Relaxed structures from a DFT study of C on S's site in free-standing monolayer GeS (puckered)

They can include metastable forms and reference structures, such as a clean host or a free molecule. Learned potentials proposed many of the starting structures, and made any amorphous part.

A slab (CGe50S49, charge +2), relaxed in HSE06:
100
Lattice="17.7165 0 0 0 23.2662 0 0 0 19" pbc="T T F"
S 1.889 3.532 7.798
Ge 17.56 23.031 7.859
Ge 17.552 4.818 8.008
Ge 3.455 23.059 8.034
Ge 3.845 5.068 8.104
Ge 14.103 23.121 8.19
Ge 7.023 0.025 8.283
Ge 7.209 4.764 8.267
Ge 10.596 23.228 8.287
S 16.442 2.645 8.388
S 5.354 3.2 8.372
Ge 10.573 4.824 8.429
Ge 3.512 18.45 8.443
Ge 17.68 18.451 8.43
Ge 10.704 9.178 8.516
Ge 14.219 9.215 8.546
Ge 0.01 9.352 8.506
Ge 3.58 9.382 8.488
Ge 7.142 9.37 8.524
Ge 3.555 13.873 8.549
Ge 7.046 18.507 8.48
Ge 10.581 18.533 8.499
Ge 14.136 18.509 8.484
S 8.896 3.106 8.598
S 12.457 3.327 8.633
Ge 14.022 5.097 8.589
S 1.796 7.723 8.65
Ge 7.12 13.843 8.575
Ge 10.652 13.847 8.59
Ge 14.153 13.859 8.585
Ge 17.697 13.869 8.558
S 1.668 21.628 8.591
S 15.879 21.561 8.644
S 5.357 7.753 8.745
S 12.328 21.585 8.659
S 5.228 21.681 8.682
S 8.778 21.702 8.701
S 12.531 7.43 8.778
S 8.877 7.672 8.783
S 16.018 7.66 8.834
S 1.745 16.87 8.824
S 15.902 16.897 8.846
S 8.895 12.215 8.893
S 12.408 12.229 8.928
S 15.929 12.249 8.887
S 1.774 12.271 8.864
S 5.331 12.25 8.877
S 5.295 16.898 8.862
S 8.816 16.937 8.886
S 12.357 16.947 8.883
C 17.473 1.451 9.276
Ge 1.509 2.144 9.468
S 3.188 1.052 10.312
S 14.203 0.746 10.433
S 0.089 5.104 10.358
S 6.946 0.892 10.532
S 3.566 5.297 10.453
S 10.654 0.817 10.552
S 7.079 5.308 10.625
Ge 16.139 2.12 10.749
Ge 5.26 2.626 10.673
S 3.468 19.334 10.709
S 17.682 19.307 10.7
S 7.009 19.395 10.743
S 10.619 5.334 10.795
S 10.697 9.787 10.817
S 0.039 9.935 10.827
S 3.55 9.927 10.82
S 10.561 19.39 10.762
S 14.14 19.354 10.759
Ge 8.849 2.397 10.896
Ge 12.465 2.376 10.897
S 14.262 5.28 10.9
Ge 1.762 6.826 10.856
S 14.201 9.846 10.851
S 7.109 9.919 10.856
S 3.535 14.577 10.852
S 7.087 14.567 10.87
S 10.615 14.603 10.877
S 14.152 14.605 10.875
S 17.698 14.583 10.856
Ge 5.314 6.915 10.997
Ge 1.697 20.922 10.95
Ge 5.216 20.947 11.02
Ge 15.924 20.928 10.988
Ge 8.791 21.004 11.028
Ge 12.358 20.981 11.003
Ge 16.156 6.793 11.073
Ge 8.826 6.939 11.086
Ge 12.414 6.913 11.144
Ge 1.756 16.189 11.145
Ge 12.426 11.449 11.202
Ge 5.32 11.544 11.173
Ge 8.929 11.46 11.172
Ge 15.955 11.506 11.171
Ge 1.794 11.563 11.163
Ge 5.308 16.176 11.171
Ge 8.838 16.201 11.188
Ge 12.38 16.218 11.187
Ge 15.928 16.206 11.162

A slab (CGe50S49, charge +2, net moment 2 μB), relaxed in HSE06:
100
Lattice="17.7165 0 0 0 23.2662 0 0 0 19" pbc="T T F"
Ge 14.009 4.813 7.949
Ge 0.001 4.898 7.857
S 1.83 3.243 7.968
S 15.889 3.244 7.968
Ge 3.71 4.814 7.952
Ge 7.14 4.638 8.054
Ge 10.579 4.636 8.052
Ge 0.001 9.293 8.186
Ge 3.562 9.296 8.213
Ge 7.105 9.304 8.235
Ge 10.613 9.304 8.233
Ge 14.156 9.296 8.21
Ge 3.566 23.248 8.181
Ge 14.15 23.244 8.179
Ge 7.082 0.018 8.26
Ge 10.635 0.017 8.26
S 5.328 3.048 8.313
S 12.391 3.047 8.309
S 8.859 2.989 8.405
S 1.774 7.654 8.426
S 15.944 7.655 8.424
Ge 0 13.874 8.371
Ge 3.553 13.879 8.368
Ge 7.09 13.891 8.364
Ge 10.626 13.891 8.364
Ge 14.164 13.879 8.367
Ge 0 18.451 8.429
Ge 3.525 18.491 8.413
Ge 14.191 18.49 8.415
Ge 7.078 18.591 8.406
Ge 10.638 18.591 8.408
S 5.331 7.678 8.471
S 8.859 7.664 8.479
S 12.387 7.678 8.468
S 1.778 12.27 8.643
S 15.939 12.271 8.642
S 5.324 12.275 8.655
S 8.858 12.286 8.663
S 12.393 12.275 8.654
S 1.749 21.617 8.717
S 15.968 21.614 8.718
S 5.269 21.68 8.66
S 8.858 21.699 8.65
S 12.447 21.677 8.66
S 1.772 16.888 8.759
S 15.945 16.887 8.759
S 5.319 16.967 8.751
S 8.858 17.019 8.767
S 12.396 16.966 8.753
Ge 0 22.885 9.107
C 0.001 1.25 9.865
Ge 1.614 2.302 10.028
Ge 16.102 2.298 10.028
S 0.001 5.198 10.216
S 3.537 5.276 10.29
S 14.181 5.274 10.287
S 3.41 0.933 10.404
S 14.306 0.927 10.402
S 7.083 5.291 10.374
S 10.636 5.29 10.372
S 7.029 0.849 10.51
S 10.689 0.85 10.509
S 0 9.871 10.516
S 3.541 9.875 10.543
S 14.176 9.874 10.541
S 7.091 9.894 10.568
S 10.626 9.894 10.566
Ge 5.308 2.559 10.654
Ge 12.413 2.557 10.65
Ge 15.965 6.85 10.676
Ge 1.752 6.851 10.678
Ge 5.308 6.895 10.739
Ge 12.41 6.893 10.736
S 0 14.525 10.703
S 14.159 14.55 10.693
S 3.558 14.55 10.693
S 7.093 14.594 10.68
S 10.623 14.594 10.681
S 3.553 19.281 10.726
S 14.162 19.279 10.728
S 7.074 19.417 10.693
S 10.641 19.417 10.694
Ge 8.859 2.44 10.753
Ge 8.86 6.899 10.751
S 0 19.227 10.769
Ge 1.767 11.469 10.917
Ge 5.311 11.481 10.934
Ge 8.859 11.498 10.946
Ge 12.407 11.48 10.932
Ge 15.95 11.469 10.916
Ge 5.314 16.163 11.047
Ge 8.858 16.192 11.049
Ge 12.402 16.162 11.049
Ge 5.289 20.973 10.99
Ge 8.858 21.033 10.972
Ge 12.426 20.973 10.992
Ge 1.773 16.11 11.062
Ge 15.943 16.109 11.062
Ge 1.788 20.766 11.143
Ge 15.927 20.763 11.142

A slab (CGe50S49, charge +1, net moment 1 μB), relaxed in HSE06:
100
Lattice="17.7165 0 0 0 23.2662 0 0 0 19" pbc="T T F"
Ge 0.092 4.749 8.002
Ge 14.06 4.752 8.04
S 15.908 3.165 8.127
Ge 7.064 4.567 8.133
Ge 10.566 4.599 8.109
Ge 3.608 4.668 8.085
Ge 3.574 0.022 8.217
Ge 0.005 9.265 8.178
Ge 3.551 9.267 8.193
Ge 7.093 9.272 8.198
Ge 10.608 9.261 8.2
Ge 14.153 9.268 8.186
Ge 7.091 23.245 8.225
Ge 14.154 23.241 8.173
Ge 10.641 23.261 8.228
S 1.811 3.108 8.318
Ge 0.002 13.877 8.274
Ge 3.549 13.885 8.266
Ge 7.088 13.898 8.257
Ge 10.628 13.898 8.259
Ge 14.169 13.881 8.268
Ge 0.001 18.48 8.312
Ge 3.528 18.524 8.295
Ge 14.195 18.498 8.296
Ge 7.092 18.6 8.288
Ge 10.649 18.581 8.289
S 5.295 2.965 8.447
S 12.391 3.019 8.366
S 15.934 7.652 8.439
S 8.839 2.958 8.453
S 1.772 7.646 8.462
S 8.849 7.639 8.478
S 12.385 7.649 8.475
S 5.325 7.666 8.473
S 5.297 21.628 8.533
S 1.778 12.278 8.562
S 5.322 12.287 8.562
S 8.858 12.298 8.562
S 12.393 12.285 8.56
S 15.941 12.275 8.558
S 1.774 16.908 8.625
S 15.951 16.894 8.623
S 5.321 16.98 8.608
S 8.867 17.002 8.615
S 12.407 16.952 8.609
S 1.739 21.617 8.615
S 12.445 21.645 8.576
S 15.971 21.614 8.624
S 8.883 21.652 8.562
Ge 0.008 22.92 9.046
C 0.034 1.156 10.022
Ge 16.113 2.16 10.157
S 17.694 5.263 10.334
S 14.261 0.817 10.434
S 3.551 5.317 10.402
S 7.07 5.288 10.428
S 10.622 5.277 10.414
S 14.172 5.279 10.362
S 3.466 0.707 10.461
S 7.061 0.707 10.509
S 10.68 0.767 10.5
S 3.545 9.922 10.509
S 7.092 9.938 10.513
S 10.621 9.93 10.511
S 14.166 9.919 10.499
S 17.713 9.915 10.493
Ge 1.601 2.296 10.603
S 0.004 14.56 10.591
S 3.56 14.588 10.577
S 7.093 14.624 10.561
S 10.626 14.614 10.565
S 14.164 14.573 10.582
S 0.002 19.229 10.639
S 14.17 19.248 10.607
S 3.559 19.283 10.597
S 10.653 19.349 10.583
S 7.091 19.368 10.576
Ge 12.403 2.464 10.687
Ge 1.758 6.877 10.742
Ge 15.948 6.888 10.709
Ge 5.249 2.323 10.766
Ge 8.834 2.334 10.776
Ge 5.312 6.917 10.76
Ge 8.841 6.886 10.759
Ge 12.394 6.885 10.752
Ge 1.769 11.515 10.848
Ge 12.396 11.523 10.846
Ge 15.942 11.514 10.843
Ge 5.315 20.969 10.847
Ge 5.316 11.528 10.852
Ge 8.858 11.54 10.853
Ge 15.945 16.146 10.925
Ge 1.776 16.155 10.923
Ge 5.318 16.206 10.903
Ge 8.862 16.222 10.901
Ge 12.405 16.188 10.907
Ge 12.427 20.918 10.888
Ge 8.873 20.971 10.869
Ge 1.794 20.796 10.99
Ge 15.929 20.771 10.998

A slab (CGe50S49, charge +1, net moment 1 μB), relaxed in HSE06:
100
Lattice="17.7165 0 0 0 23.2662 0 0 0 19" pbc="T T F"
S 1.88 3.347 8.046
Ge 3.466 23.1 8.049
Ge 17.628 23.145 7.952
Ge 17.63 4.69 8.146
Ge 3.742 4.901 8.137
Ge 14.123 23.137 8.185
Ge 7.027 23.23 8.239
Ge 7.141 4.681 8.263
Ge 3.518 18.498 8.329
Ge 17.689 18.497 8.311
Ge 10.602 23.209 8.253
S 5.329 3.106 8.432
Ge 10.555 4.742 8.4
Ge 10.689 9.147 8.384
Ge 14.201 9.194 8.411
Ge 0.017 9.307 8.39
Ge 3.572 9.336 8.371
Ge 7.125 9.323 8.397
Ge 3.553 13.892 8.388
Ge 7.115 13.869 8.407
Ge 10.648 13.87 8.419
Ge 14.159 13.874 8.416
Ge 17.699 13.885 8.395
Ge 7.062 18.528 8.355
Ge 10.595 18.543 8.372
Ge 14.148 18.54 8.364
S 1.68 21.605 8.548
S 15.903 21.572 8.55
S 8.867 3.048 8.595
S 12.449 3.249 8.647
Ge 14.018 5.014 8.561
S 1.798 7.695 8.613
S 5.258 21.606 8.567
S 8.807 21.65 8.614
S 12.338 21.567 8.577
S 16.474 2.589 8.654
S 12.505 7.43 8.682
S 8.867 7.643 8.686
S 15.995 7.649 8.727
S 5.347 7.726 8.662
S 8.889 12.244 8.715
S 1.772 12.288 8.698
S 5.329 12.273 8.704
S 12.406 12.251 8.743
S 15.932 12.262 8.714
S 1.75 16.897 8.67
S 5.3 16.92 8.699
S 8.83 16.934 8.715
S 15.911 16.919 8.689
S 12.375 16.952 8.719
C 17.493 1.318 9.477
Ge 1.485 2.208 10.015
S 3.314 0.816 10.283
S 14.159 0.634 10.467
S 10.636 0.745 10.535
S 6.964 0.756 10.511
S 0.071 5.232 10.479
S 3.568 5.311 10.488
S 7.075 5.317 10.595
S 3.488 19.304 10.606
S 7.033 19.339 10.63
S 10.581 19.328 10.648
S 14.156 19.332 10.648
S 17.688 19.288 10.587
Ge 5.187 2.404 10.715
S 10.605 5.325 10.74
S 10.685 9.834 10.666
S 14.187 9.889 10.7
S 0.029 9.966 10.692
S 3.552 9.973 10.685
S 7.108 9.958 10.709
S 3.537 14.598 10.686
S 7.089 14.585 10.701
S 10.622 14.612 10.707
S 14.159 14.61 10.705
S 17.7 14.6 10.689
Ge 16.151 1.905 10.943
Ge 8.81 2.304 10.878
Ge 12.456 2.289 10.906
S 14.245 5.305 10.852
Ge 1.797 6.886 10.87
Ge 5.313 6.925 10.934
Ge 1.716 20.908 10.863
Ge 5.245 20.925 10.889
Ge 8.811 20.942 10.926
Ge 12.364 20.94 10.904
Ge 15.94 20.922 10.864
Ge 8.813 6.939 10.997
Ge 12.393 6.914 11.048
Ge 16.103 6.894 11.008
Ge 8.922 11.503 10.997
Ge 12.415 11.492 11.02
Ge 15.947 11.54 11.002
Ge 1.79 11.596 10.999
Ge 5.325 11.585 11.004
Ge 1.758 16.211 10.977
Ge 5.312 16.199 10.997
Ge 8.846 16.214 11.01
Ge 12.389 16.224 11.014
Ge 15.931 16.22 10.992

A slab (CGe50S49, charge -1, net moment 1 μB), relaxed in r2SCAN+rVV10:
100
Lattice="17.6653 0 0 0 23.0312 0 0 0 19" pbc="T T F"
Ge 3.53 22.89 8.037
Ge 14.136 22.89 8.037
Ge 7.061 22.919 8.089
Ge 10.606 22.918 8.088
Ge 0.002 4.583 8.153
Ge 3.518 4.598 8.186
Ge 7.049 4.556 8.186
Ge 10.618 4.555 8.185
Ge 14.149 4.598 8.184
Ge 7.072 18.337 8.238
Ge 10.594 18.337 8.238
Ge 0.001 18.366 8.235
Ge 0.001 9.194 8.335
Ge 3.533 9.198 8.339
Ge 7.07 9.198 8.342
Ge 10.597 9.198 8.341
Ge 14.134 9.198 8.337
Ge 3.526 18.374 8.263
Ge 14.141 18.373 8.264
Ge -0.001 23.012 8.302
S 1.774 3.016 8.431
S 5.278 2.957 8.424
S 8.833 2.952 8.427
S 12.389 2.957 8.422
S 15.894 3.017 8.428
Ge 0.001 13.787 8.361
Ge 3.533 13.786 8.361
Ge 7.062 13.788 8.362
Ge 10.604 13.788 8.362
Ge 14.134 13.786 8.36
S 1.746 21.32 8.396
S 5.324 21.28 8.379
S 8.833 21.324 8.423
S 12.343 21.28 8.378
S 15.921 21.32 8.399
S 1.77 7.594 8.603
S 5.305 7.597 8.605
S 8.833 7.584 8.602
S 12.362 7.597 8.603
S 15.898 7.594 8.602
S 8.833 16.722 8.585
S 1.768 16.759 8.593
S 5.291 16.758 8.594
S 12.375 16.758 8.595
S 15.899 16.758 8.593
S 1.767 12.182 8.671
S 5.298 12.18 8.671
S 8.833 12.188 8.668
S 12.368 12.18 8.67
S 15.9 12.182 8.67
C 0.001 0.879 10.002
S 3.511 0.536 10.297
S 14.156 0.538 10.295
S 7.05 0.612 10.373
S 10.617 0.613 10.372
S 0 5.208 10.495
S 3.536 5.216 10.517
S 7.06 5.195 10.507
S 10.607 5.195 10.506
S 14.132 5.215 10.515
S 0.001 19.131 10.496
S 3.526 19.132 10.532
S 7.071 19.094 10.504
S 10.596 19.095 10.504
S 14.14 19.133 10.532
S 0.001 9.862 10.649
S 0.001 14.509 10.648
S 3.531 14.508 10.649
S 14.135 14.507 10.649
Ge 1.525 1.969 10.658
Ge 16.143 1.972 10.655
Ge 5.207 2.165 10.691
Ge 8.834 2.196 10.702
Ge 12.461 2.167 10.69
S 3.534 9.862 10.653
S 7.071 9.866 10.653
S 10.597 9.866 10.652
S 14.133 9.862 10.651
S 7.062 14.502 10.652
S 10.605 14.501 10.652
Ge 5.305 20.74 10.716
Ge 8.833 20.712 10.747
Ge 12.362 20.742 10.716
Ge 1.747 20.788 10.707
Ge 15.919 20.787 10.71
Ge 1.756 6.788 10.877
Ge 5.295 6.795 10.875
Ge 8.834 6.777 10.866
Ge 12.373 6.795 10.874
Ge 15.91 6.788 10.876
Ge 1.765 16.131 10.903
Ge 5.297 16.127 10.905
Ge 8.834 16.118 10.9
Ge 12.37 16.126 10.906
Ge 15.901 16.131 10.902
Ge 1.766 11.465 10.963
Ge 5.299 11.466 10.963
Ge 8.834 11.473 10.961
Ge 12.368 11.466 10.962
Ge 15.9 11.465 10.962

A slab (CGe50S49, charge -2), relaxed in r2SCAN+rVV10:
100
Lattice="17.6653 0 0 0 23.0312 0 0 0 19" pbc="T T F"
Ge 3.516 22.846 8.034
Ge 14.151 22.847 8.035
Ge 0.001 4.535 8.136
Ge 3.477 4.561 8.138
Ge 14.19 4.561 8.136
Ge 7.061 22.902 8.094
Ge 10.605 22.901 8.095
Ge 7.032 4.535 8.171
Ge 10.637 4.534 8.17
Ge -0.001 0.094 8.292
Ge 0.001 9.198 8.333
Ge 3.52 9.2 8.34
Ge 7.063 9.197 8.346
Ge 10.605 9.197 8.346
Ge 14.147 9.199 8.34
Ge 7.078 18.328 8.263
Ge 10.588 18.327 8.263
Ge 0 18.433 8.265
Ge 3.533 18.424 8.298
Ge 14.133 18.423 8.298
S 5.268 2.938 8.399
S 8.834 2.947 8.412
S 12.4 2.938 8.398
S 1.775 2.995 8.395
S 15.892 2.996 8.393
Ge 0.001 13.822 8.379
Ge 3.529 13.814 8.381
Ge 7.061 13.804 8.388
Ge 10.606 13.804 8.388
Ge 14.137 13.814 8.381
S 1.768 21.275 8.379
S 5.348 21.255 8.384
S 8.833 21.313 8.437
S 12.318 21.255 8.384
S 15.897 21.275 8.38
S 1.763 7.604 8.594
S 5.296 7.603 8.6
S 8.834 7.588 8.598
S 12.371 7.604 8.6
S 15.904 7.603 8.594
S 8.833 16.702 8.608
S 1.77 16.805 8.609
S 5.295 16.761 8.613
S 12.371 16.76 8.613
S 15.896 16.805 8.609
S 1.763 12.211 8.68
S 5.292 12.199 8.68
S 8.833 12.199 8.678
S 12.375 12.199 8.681
S 15.904 12.211 8.68
C 0.001 0.698 10.123
S 3.514 0.497 10.292
S 14.155 0.497 10.292
S 7.05 0.617 10.367
S 10.618 0.617 10.367
S 0.001 5.191 10.52
S 3.523 5.204 10.495
S 7.053 5.185 10.489
S 10.615 5.185 10.488
S 14.145 5.204 10.495
S 7.08 19.081 10.523
S 10.587 19.081 10.523
S 0.001 19.173 10.516
S 3.537 19.149 10.559
S 14.128 19.148 10.559
Ge 5.174 2.15 10.666
Ge 12.495 2.149 10.665
Ge 8.834 2.194 10.686
S 0.001 9.877 10.654
S 3.528 9.874 10.656
S 7.067 9.871 10.654
S 10.6 9.872 10.655
S 14.14 9.874 10.656
S 0.001 14.548 10.659
S 3.525 14.533 10.665
S 7.058 14.498 10.677
S 10.608 14.498 10.677
S 14.141 14.533 10.665
Ge 5.315 20.744 10.721
Ge 12.351 20.744 10.721
Ge 1.745 20.856 10.691
Ge 15.92 20.854 10.692
Ge 1.438 1.812 10.761
Ge 16.23 1.813 10.761
Ge 8.833 20.702 10.756
Ge 1.744 6.762 10.877
Ge 5.271 6.771 10.863
Ge 8.834 6.755 10.851
Ge 12.397 6.77 10.864
Ge 15.923 6.762 10.877
Ge 5.3 16.143 10.915
Ge 8.833 16.114 10.918
Ge 12.366 16.143 10.915
Ge 1.766 16.176 10.906
Ge 15.901 16.176 10.906
Ge 1.762 11.476 10.966
Ge 5.294 11.471 10.964
Ge 8.833 11.474 10.962
Ge 12.374 11.471 10.964
Ge 15.905 11.476 10.966

A slab (CGe50S49, charge -2), relaxed in HSE06:
100
Lattice="17.7165 0 0 0 23.2662 0 0 0 19" pbc="T T F"
Ge 3.533 23.01 8.026
Ge 14.184 23.007 8.025
Ge 3.477 4.567 8.148
Ge 14.241 4.567 8.148
Ge 7.084 23.083 8.098
Ge 10.634 23.082 8.098
Ge 0 4.547 8.154
Ge 7.046 4.541 8.171
Ge 10.671 4.541 8.172
Ge -0.001 0.048 8.292
Ge 0 9.287 8.349
Ge 7.101 18.484 8.284
Ge 10.616 18.484 8.284
Ge 0.001 18.606 8.285
Ge 3.549 18.589 8.32
Ge 14.168 18.588 8.318
S 5.275 2.947 8.411
S 12.442 2.948 8.411
S 1.771 3.01 8.442
S 8.859 2.958 8.416
S 15.946 3.01 8.445
Ge 3.533 9.286 8.354
Ge 7.084 9.279 8.358
Ge 10.633 9.28 8.357
Ge 14.185 9.287 8.354
Ge 3.54 13.948 8.404
Ge 7.081 13.938 8.411
Ge 10.635 13.939 8.411
Ge 14.178 13.949 8.403
Ge 0.001 13.955 8.4
S 1.784 21.444 8.37
S 5.374 21.429 8.388
S 12.343 21.428 8.389
S 15.933 21.441 8.372
S 8.858 21.497 8.45
S 1.769 7.693 8.614
S 5.313 7.688 8.613
S 8.859 7.67 8.609
S 12.404 7.689 8.612
S 15.948 7.694 8.613
S 5.312 16.918 8.629
S 8.858 16.855 8.626
S 12.404 16.917 8.628
S 1.776 16.974 8.623
S 15.942 16.974 8.622
S 1.767 12.344 8.699
S 5.307 12.332 8.698
S 8.858 12.331 8.695
S 12.41 12.333 8.697
S 15.95 12.345 8.699
C 0.001 0.622 10.128
S 3.528 0.451 10.278
S 14.189 0.452 10.276
S 7.069 0.596 10.36
S 10.649 0.597 10.36
S 7.073 5.229 10.478
S 10.645 5.23 10.478
S 0 5.268 10.518
S 3.536 5.264 10.488
S 14.181 5.266 10.488
S 7.103 19.252 10.54
S 10.614 19.251 10.539
S 0.001 19.359 10.53
S 3.553 19.326 10.574
S 14.164 19.323 10.573
Ge 5.181 2.119 10.662
Ge 12.537 2.12 10.662
Ge 8.859 2.176 10.679
S 0 9.989 10.661
S 3.539 9.984 10.661
S 7.087 9.979 10.658
S 10.63 9.979 10.658
S 14.178 9.985 10.661
S 7.078 14.642 10.696
S 10.639 14.642 10.696
S 0 14.702 10.672
S 3.534 14.683 10.68
S 14.184 14.684 10.68
Ge 5.335 20.92 10.725
Ge 12.382 20.92 10.725
Ge 1.755 21.04 10.683
Ge 15.96 21.036 10.685
Ge 1.436 1.732 10.784
Ge 16.281 1.73 10.785
Ge 8.858 6.795 10.848
Ge 8.859 20.874 10.767
Ge 1.756 6.826 10.882
Ge 5.293 6.82 10.862
Ge 12.424 6.822 10.862
Ge 15.961 6.826 10.882
Ge 1.772 16.329 10.914
Ge 5.317 16.29 10.927
Ge 8.858 16.258 10.932
Ge 12.4 16.291 10.926
Ge 15.946 16.33 10.913
Ge 1.768 11.585 10.975
Ge 5.311 11.578 10.972
Ge 8.858 11.58 10.969
Ge 12.406 11.579 10.972
Ge 15.949 11.586 10.975

A slab (CGe50S49, charge +2), relaxed in HSE06:
100
Lattice="17.7165 0 0 0 23.2662 0 0 0 19" pbc="T T F"
S 15.897 3.441 7.781
Ge 0.199 5.036 7.915
Ge 10.474 4.72 8.043
Ge 3.687 4.808 8.013
Ge 13.932 5.002 7.972
Ge 14.167 23.03 8.024
S 1.831 3.288 8.059
Ge 7.058 4.642 8.075
Ge 3.581 23.212 8.113
S 12.352 3.174 8.182
Ge 7.092 23.218 8.18
Ge 10.653 23.25 8.183
S 5.297 3.028 8.326
S 8.816 3.01 8.349
Ge 0.015 9.346 8.333
Ge 3.561 9.336 8.372
Ge 7.093 9.346 8.397
Ge 10.587 9.33 8.389
Ge 14.132 9.351 8.353
S 15.929 7.723 8.495
Ge 0.008 18.373 8.51
Ge 3.534 18.441 8.488
Ge 14.2 18.406 8.508
Ge 7.104 18.545 8.473
Ge 10.658 18.512 8.483
S 1.771 7.688 8.551
S 5.328 7.725 8.588
S 8.841 7.688 8.602
S 12.372 7.697 8.578
Ge 0.005 13.859 8.562
Ge 3.559 13.868 8.557
Ge 7.091 13.88 8.554
Ge 10.623 13.883 8.558
Ge 14.164 13.863 8.561
S 1.761 21.525 8.646
S 5.302 21.597 8.562
S 12.451 21.604 8.642
S 8.907 21.66 8.598
S 15.976 21.486 8.689
S 1.784 12.263 8.843
S 12.387 12.267 8.849
S 15.939 12.255 8.834
S 5.327 12.265 8.854
S 8.858 12.28 8.861
S 1.787 16.835 8.89
S 15.95 16.819 8.893
S 5.338 16.941 8.879
S 12.407 16.895 8.884
S 8.875 16.969 8.895
Ge 0.028 22.775 9.038
Ge 16.095 1.962 9.333
C 0.04 1.207 9.642
S 14.334 1.011 10.213
S 3.411 0.805 10.294
Ge 1.573 2.408 10.294
S 17.68 5.235 10.271
S 14.174 5.265 10.311
S 7.04 0.769 10.429
S 10.711 0.895 10.399
S 10.612 5.237 10.397
S 3.547 5.285 10.373
S 7.058 5.258 10.413
Ge 12.356 2.671 10.497
Ge 5.226 2.395 10.645
Ge 8.804 2.411 10.681
Ge 15.952 6.879 10.723
S 17.713 9.847 10.684
S 3.539 9.854 10.721
S 7.09 9.88 10.748
S 10.62 9.866 10.734
S 14.164 9.85 10.7
S 10.664 19.419 10.742
S 7.105 19.46 10.72
Ge 1.757 6.827 10.799
Ge 8.82 6.84 10.845
Ge 12.38 6.846 10.82
Ge 5.305 6.874 10.839
S 0.015 19.215 10.824
S 3.575 19.315 10.761
S 14.172 19.251 10.804
S 0.009 14.52 10.89
S 14.164 14.535 10.885
S 3.572 14.56 10.876
S 7.098 14.604 10.864
S 10.624 14.59 10.872
Ge 5.314 21.049 10.917
Ge 8.888 21.069 10.945
Ge 12.453 20.953 11.012
Ge 1.765 11.441 11.111
Ge 15.943 11.437 11.1
Ge 5.308 11.458 11.13
Ge 8.858 11.473 11.139
Ge 12.397 11.452 11.119
Ge 1.8 20.793 11.12
Ge 1.782 16.12 11.212
Ge 15.949 16.104 11.219
Ge 5.324 16.188 11.195
Ge 8.865 16.204 11.201
Ge 12.408 16.157 11.204
Ge 15.943 20.749 11.152

A slab (CGe50S49, charge +2), relaxed in HSE06:
100
Lattice="17.7165 0 0 0 23.2662 0 0 0 19" pbc="T T F"
Ge 3.562 13.83 8.038
Ge 7.119 13.828 8.046
Ge 17.708 13.803 8.046
Ge 17.698 18.427 8.05
Ge 3.553 0.109 8.127
Ge 17.685 4.624 8.136
Ge 3.713 4.82 8.085
Ge 10.669 9.058 8.116
Ge 14.189 9.121 8.133
Ge 0.032 9.235 8.113
Ge 7.128 9.246 8.123
Ge 3.579 9.252 8.098
Ge 10.651 13.826 8.052
Ge 14.162 13.8 8.054
Ge 3.504 18.49 8.059
Ge 14.18 18.495 8.058
Ge 7.066 18.605 8.088
Ge 10.621 18.602 8.098
Ge 7.061 0.056 8.186
Ge 10.598 0.055 8.195
Ge 14.044 0.148 8.233
S 1.891 3.26 8.166
Ge 7.101 4.604 8.187
Ge 10.536 4.68 8.305
Ge 13.99 5.051 8.428
S 1.801 7.622 8.408
S 1.786 12.229 8.372
S 5.341 12.233 8.377
S 8.892 12.216 8.386
S 12.399 12.203 8.403
S 15.936 12.196 8.377
S 1.756 16.864 8.371
S 15.924 16.869 8.372
S 5.303 16.967 8.395
S 8.842 17.009 8.407
S 12.393 16.969 8.397
S 5.248 21.701 8.431
S 15.895 21.74 8.359
S 5.306 3.024 8.457
S 12.5 7.348 8.488
S 8.86 7.564 8.483
S 15.993 7.6 8.498
S 5.357 7.665 8.453
S 1.68 21.694 8.497
S 8.841 21.713 8.477
S 12.39 21.698 8.471
S 8.85 2.992 8.564
S 12.456 3.215 8.6
S 16.502 2.472 8.682
Ge 17.65 22.945 8.814
C 17.613 1.369 9.607
S 3.555 14.558 10.345
S 7.1 14.59 10.34
S 10.627 14.608 10.342
S 3.363 0.764 10.375
Ge 1.557 2.415 10.387
S 0.044 5.314 10.433
S 3.582 5.367 10.419
S 10.68 9.821 10.374
S 0.034 9.949 10.405
S 14.18 9.876 10.405
S 3.564 9.959 10.399
S 7.118 9.956 10.421
S 14.157 14.548 10.354
S 17.706 14.526 10.356
S 17.678 19.177 10.4
S 3.504 19.26 10.382
S 10.62 19.324 10.406
S 14.171 19.279 10.387
S 7.039 19.357 10.393
S 6.997 0.701 10.501
S 10.643 0.749 10.512
S 7.069 5.326 10.491
S 14.159 0.654 10.564
S 10.599 5.323 10.627
S 14.251 5.341 10.717
Ge 1.809 6.956 10.723
Ge 8.926 11.501 10.687
Ge 12.408 11.482 10.702
Ge 15.947 11.52 10.689
Ge 1.799 11.575 10.696
Ge 5.334 11.575 10.698
Ge 1.764 16.118 10.681
Ge 15.933 16.118 10.685
Ge 5.317 16.168 10.688
Ge 8.857 16.207 10.689
Ge 12.405 16.173 10.692
Ge 5.265 20.944 10.719
Ge 5.209 2.342 10.763
Ge 5.331 6.98 10.773
Ge 8.805 6.953 10.83
Ge 16.075 6.992 10.828
Ge 15.932 20.726 10.813
Ge 8.837 20.93 10.761
Ge 12.377 20.918 10.753
Ge 8.795 2.297 10.863
Ge 12.395 2.362 10.886
Ge 12.38 6.93 10.885
Ge 1.735 20.689 10.888
Ge 16.091 2.012 10.962
